Relaxed structures from a DFT study of the reaction GeCl4(g) → GeCl3* + Cl* (dissociative adsorption; GeCl3 goes to the Ge atom and Cl to the Si atom) at the two atoms of one dimer (bare Si and bare Ge) on otherwise H-covered Si(001)-2×1

They can include metastable forms and reference structures, such as a clean host or a free molecule. Learned potentials proposed many of the starting structures, and made any amorphous part.

A slab (Cl4Ge2H46Si111), relaxed in r2SCAN+rVV10 with the first 64 atoms held:
163
Lattice="15.3748 0 0 0 15.3748 0 0 0 27.5" pbc="T T F"
H 1.922 0.789 6
H 5.766 0.789 6
H 9.609 0.789 6
H 13.453 0.789 6
H 1.922 3.055 6
H 5.766 3.055 6
H 9.609 3.055 6
H 13.453 3.055 6
H 1.922 4.633 6
H 5.766 4.633 6
H 9.609 4.633 6
H 13.453 4.633 6
H 1.922 6.899 6
H 5.766 6.899 6
H 9.609 6.899 6
H 13.453 6.899 6
H 1.922 8.476 6
H 5.766 8.476 6
H 9.609 8.476 6
H 13.453 8.476 6
H 1.922 10.742 6
H 5.766 10.742 6
H 9.609 10.742 6
H 13.453 10.742 6
H 1.922 12.32 6
H 5.766 12.32 6
H 9.609 12.32 6
H 13.453 12.32 6
H 1.922 14.586 6
H 5.766 14.586 6
H 9.609 14.586 6
H 13.453 14.586 6
Si 1.922 1.922 6.968
Si 5.766 1.922 6.968
Si 9.609 1.922 6.968
Si 13.453 1.922 6.968
Si 1.922 5.766 6.968
Si 5.766 5.766 6.968
Si 9.609 5.766 6.968
Si 13.453 5.766 6.968
Si 1.922 9.609 6.968
Si 5.766 9.609 6.968
Si 9.609 9.609 6.968
Si 13.453 9.609 6.968
Si 1.922 13.453 6.968
Si 5.766 13.453 6.968
Si 9.609 13.453 6.968
Si 13.453 13.453 6.968
Si 0 1.922 8.327
Si 3.844 1.922 8.327
Si 7.687 1.922 8.327
Si 11.531 1.922 8.327
Si 0 5.766 8.327
Si 3.844 5.766 8.327
Si 7.687 5.766 8.327
Si 11.531 5.766 8.327
Si 0 9.609 8.327
Si 3.844 9.609 8.327
Si 7.687 9.609 8.327
Si 11.531 9.609 8.327
Si 0 13.453 8.327
Si 3.844 13.453 8.327
Si 7.687 13.453 8.327
Si 11.531 13.453 8.327
Si 3.878 0.001 9.684
Si 7.656 0 9.683
Si 11.567 0.001 9.682
Si 15.343 0.001 9.681
Si 3.873 3.843 9.682
Si 7.652 3.842 9.68
Si 11.569 3.843 9.681
Si 15.339 3.845 9.686
Si 3.875 7.688 9.684
Si 7.661 7.688 9.686
Si 11.571 7.689 9.685
Si 15.341 7.688 9.687
Si 3.872 11.531 9.684
Si 7.649 11.531 9.682
Si 11.56 11.528 9.688
Si 15.336 11.529 9.687
Si 9.609 3.833 10.944
Si 1.922 0.002 10.956
Si 9.612 -0.001 10.954
Si 1.921 3.845 10.958
Si 1.923 7.69 10.961
Si 9.617 7.688 10.962
Si 1.918 11.53 10.96
Si 9.598 11.527 10.959
Si 5.768 0.002 11.126
Si 13.456 0.001 11.121
Si 5.763 3.84 11.12
Si 13.452 3.85 11.133
Si 5.768 7.691 11.121
Si 13.457 7.687 11.135
Si 5.761 11.534 11.124
Si 13.448 11.523 11.135
Si 1.923 1.923 12.274
Si 9.615 1.92 12.27
Si 1.923 5.767 12.276
Si 9.659 5.754 12.26
Si 1.922 9.61 12.281
Si 9.64 9.605 12.293
Si 1.92 13.455 12.271
Si 9.616 13.454 12.267
Si 5.768 1.924 12.529
Si 13.456 1.922 12.523
Si 5.758 5.767 12.512
Si 13.442 5.769 12.543
Si 5.755 9.611 12.526
Si 13.435 9.602 12.547
Si 5.766 13.454 12.527
Si 13.453 13.456 12.521
Si 7.801 5.732 13.725
Si 0.111 1.924 13.767
Si 3.736 1.924 13.767
Si 7.803 1.928 13.765
Si 11.428 1.922 13.763
Si 0.109 5.768 13.767
Si 3.738 5.766 13.77
Si 11.421 5.821 13.805
Si 11.417 9.548 13.82
Si 0.104 9.605 13.768
Si 3.734 9.613 13.784
Si 7.776 9.647 13.783
Si 0.106 13.457 13.763
Si 3.733 13.458 13.762
Si 7.803 13.46 13.757
Si 11.428 13.453 13.763
Si 8.742 7.684 14.592
Si 0.717 0.002 14.985
Si 3.126 0.002 14.986
Si 8.412 0.004 14.984
Si 10.821 0 14.981
Si 0.719 3.847 14.987
Si 3.128 3.845 14.988
Si 8.445 3.844 14.98
Si 10.851 3.857 14.972
Si 0.724 7.687 14.99
Si 3.13 7.685 14.994
Si 0.705 11.533 14.981
Si 3.11 11.544 14.983
Si 10.851 11.521 14.977
Si 8.447 11.558 14.988
Ge 11.026 7.676 15.377
H 0.183 0 16.38
H 7.874 -0.001 16.377
H 11.353 0 16.376
H 0.187 3.844 16.382
H 3.666 3.845 16.381
H 11.36 3.836 16.377
H 7.886 3.874 16.365
H 0.192 7.685 16.385
H 3.658 7.672 16.39
H 0.177 11.538 16.378
H 11.357 11.548 16.384
H 3.622 11.575 16.385
H 7.902 11.58 16.374
H 3.663 15.373 16.379
Cl 7.062 6.908 17.121
Cl 5.604 9.984 17.605
Ge 7.017 8.625 18.392
Cl 8.946 9.481 18.425
Cl 6.448 8.019 20.333

A slab (Cl4Ge2H46Si111), relaxed in r2SCAN+rVV10 with the first 64 atoms held:
163
Lattice="15.3748 0 0 0 15.3748 0 0 0 27.5" pbc="T T F"
H 1.922 0.789 6
H 5.766 0.789 6
H 9.609 0.789 6
H 13.453 0.789 6
H 1.922 3.055 6
H 5.766 3.055 6
H 9.609 3.055 6
H 13.453 3.055 6
H 1.922 4.633 6
H 5.766 4.633 6
H 9.609 4.633 6
H 13.453 4.633 6
H 1.922 6.899 6
H 5.766 6.899 6
H 9.609 6.899 6
H 13.453 6.899 6
H 1.922 8.476 6
H 5.766 8.476 6
H 9.609 8.476 6
H 13.453 8.476 6
H 1.922 10.742 6
H 5.766 10.742 6
H 9.609 10.742 6
H 13.453 10.742 6
H 1.922 12.32 6
H 5.766 12.32 6
H 9.609 12.32 6
H 13.453 12.32 6
H 1.922 14.586 6
H 5.766 14.586 6
H 9.609 14.586 6
H 13.453 14.586 6
Si 1.922 1.922 6.968
Si 5.766 1.922 6.968
Si 9.609 1.922 6.968
Si 13.453 1.922 6.968
Si 1.922 5.766 6.968
Si 5.766 5.766 6.968
Si 9.609 5.766 6.968
Si 13.453 5.766 6.968
Si 1.922 9.609 6.968
Si 5.766 9.609 6.968
Si 9.609 9.609 6.968
Si 13.453 9.609 6.968
Si 1.922 13.453 6.968
Si 5.766 13.453 6.968
Si 9.609 13.453 6.968
Si 13.453 13.453 6.968
Si 0 1.922 8.327
Si 3.844 1.922 8.327
Si 7.687 1.922 8.327
Si 11.531 1.922 8.327
Si 0 5.766 8.327
Si 3.844 5.766 8.327
Si 7.687 5.766 8.327
Si 11.531 5.766 8.327
Si 0 9.609 8.327
Si 3.844 9.609 8.327
Si 7.687 9.609 8.327
Si 11.531 9.609 8.327
Si 0 13.453 8.327
Si 3.844 13.453 8.327
Si 7.687 13.453 8.327
Si 11.531 13.453 8.327
Si 3.878 0 9.686
Si 7.656 0 9.685
Si 11.565 0 9.684
Si 15.343 0 9.683
Si 3.873 3.843 9.683
Si 7.651 3.843 9.681
Si 11.565 3.844 9.684
Si 15.338 3.845 9.686
Si 3.874 7.687 9.683
Si 7.661 7.687 9.685
Si 11.571 7.687 9.684
Si 15.34 7.687 9.686
Si 3.873 11.531 9.683
Si 7.651 11.532 9.681
Si 11.565 11.531 9.684
Si 15.338 11.53 9.686
Si 9.605 11.537 10.95
Si 1.923 0 10.958
Si 9.61 0 10.959
Si 1.919 3.844 10.959
Si 9.605 3.838 10.95
Si 1.921 7.687 10.959
Si 9.618 7.687 10.96
Si 1.919 11.531 10.959
Si 5.769 0 11.129
Si 13.456 0 11.124
Si 5.763 3.839 11.122
Si 13.45 3.85 11.133
Si 5.768 7.687 11.118
Si 13.456 7.687 11.134
Si 5.763 11.535 11.122
Si 13.451 11.525 11.133
Si 1.923 1.922 12.274
Si 9.613 1.923 12.273
Si 1.92 5.766 12.275
Si 9.648 5.76 12.272
Si 1.92 9.609 12.275
Si 9.649 9.616 12.271
Si 1.923 13.453 12.274
Si 9.613 13.452 12.273
Si 5.768 1.923 12.532
Si 13.455 1.922 12.525
Si 5.757 5.767 12.517
Si 13.437 5.769 12.543
Si 5.757 9.608 12.517
Si 13.438 9.606 12.543
Si 5.768 13.452 12.532
Si 13.455 13.453 12.525
Si 7.792 5.73 13.748
Si 7.793 9.644 13.746
Si 0.11 1.922 13.768
Si 3.735 1.922 13.768
Si 7.803 1.925 13.77
Si 11.427 1.924 13.766
Si 0.105 5.767 13.768
Si 3.734 5.765 13.77
Si 11.417 5.821 13.806
Si 0.105 9.607 13.768
Si 3.734 9.61 13.77
Si 11.417 9.554 13.807
Si 7.803 13.449 13.77
Si 0.11 13.452 13.768
Si 3.735 13.453 13.768
Si 11.427 13.451 13.766
Si 8.735 7.687 14.596
Si 0.718 0 14.986
Si 3.127 0 14.988
Si 8.413 0 14.988
Si 10.821 0 14.983
Si 0.717 3.846 14.987
Si 3.126 3.843 14.989
Si 8.44 3.84 14.994
Si 10.847 3.858 14.978
Si 0.718 7.687 14.989
Si 3.126 7.687 14.988
Si 0.717 11.529 14.987
Si 3.126 11.532 14.989
Si 8.441 11.534 14.993
Si 10.848 11.517 14.978
Ge 11.035 7.687 15.363
H 0.184 0 16.381
H 3.663 0 16.381
H 7.878 0 16.382
H 11.354 0 16.378
H 0.185 3.843 16.382
H 3.664 3.845 16.382
H 11.363 3.834 16.381
H 7.879 3.862 16.378
H 0.189 7.687 16.385
H 3.662 7.687 16.382
H 0.184 11.531 16.382
H 3.663 11.531 16.382
H 7.881 11.508 16.378
H 11.364 11.542 16.38
Cl 6.991 7.704 17.029
Cl 9.558 5.944 18.526
Cl 9.586 9.441 18.509
Ge 8.402 7.702 18.645
Cl 7.303 7.722 20.45
